Crystal record: SrMgAsBr (P4/nmm)

SrMgAsBr was derived from BaMgAsF (P4/nmm; itself a constructed crystal) by replacing F by Br, then replacing Ba by Sr.

Method
We optimised the atoms and lattice with plane-wave r2SCAN in our DFT code, keeping the symmetry. We then ran the hybrid HSE06 (VASP) on the result. For comparison we relaxed it with PBEsol (our DFT code).

Computing times, on virtual CPUs of a shared AMD EPYC server
Method | k-points | One run
r2SCAN (our DFT code) | 6×6×3 | 38 s on 1 CPU
PBEsol (our DFT code) | 6×6×3 | 19 s on 1 CPU
GLLB-SC (GPAW) | 6×6×3 | not given
TASK (GPAW) | 6×6×3 | not given
PBE0-1/3 (VASP) | 3×3×2 | not given
HSE06 (VASP) | 3×3×2 | not given
One run is the wall time to compute the 8-atom cell from scratch, at fixed geometry with those k-points, plus any analysis of its bands, orbitals and charges, which differs between methods.

The formation energy's elemental references include the Br2 molecule.

Structure
The crystal is tetragonal (P4/nmm). Its primitive cell in extended XYZ format, in Å:
8
Lattice="0 -3.3117 3.3117 0 3.3117 3.3117 -9.8958 0 0" pbc="T T T"
Br -4.948 0 0
Br -4.948 0 3.312
Mg 0 0 0
Mg 0 0 3.312
As -8.507 -1.656 1.656
As -1.389 1.656 1.656
Sr -2.998 -1.656 1.656
Sr -6.898 1.656 1.656

Properties
Band gap (eV): r2SCAN gives 1.99, HSE06 gives 2.15, PBEsol gives 1.50
Formation energy (eV/atom): r2SCAN gives −1.497, PBEsol gives −1.304
Volume per atom (Å³): r2SCAN gives 27.13, PBEsol gives 26.19
Bulk modulus (GPa): PBEsol gives 36

In r2SCAN the gap is indirect; the valence edge is mainly As p; the conduction edge is mainly Mg s and Sr d. PBE0-1/3 typically makes a semiconductor's gap 1.1 eV too wide. The hybrid PBE0-1/3 in the program VASP disagrees on the band gap, giving 3.28 eV. GLLB-SC in the program GPAW disagrees on the band gap, giving 3.13 eV. Local-orbital optB88-vdW in the program CP2K has no result, as it failed a test of convergence.

Stability
At 0 K, r2SCAN finds no imaginary vibration at the zone centre, though the machine-learned potential MACE-MPA-0 finds almost no stiffness against one strain.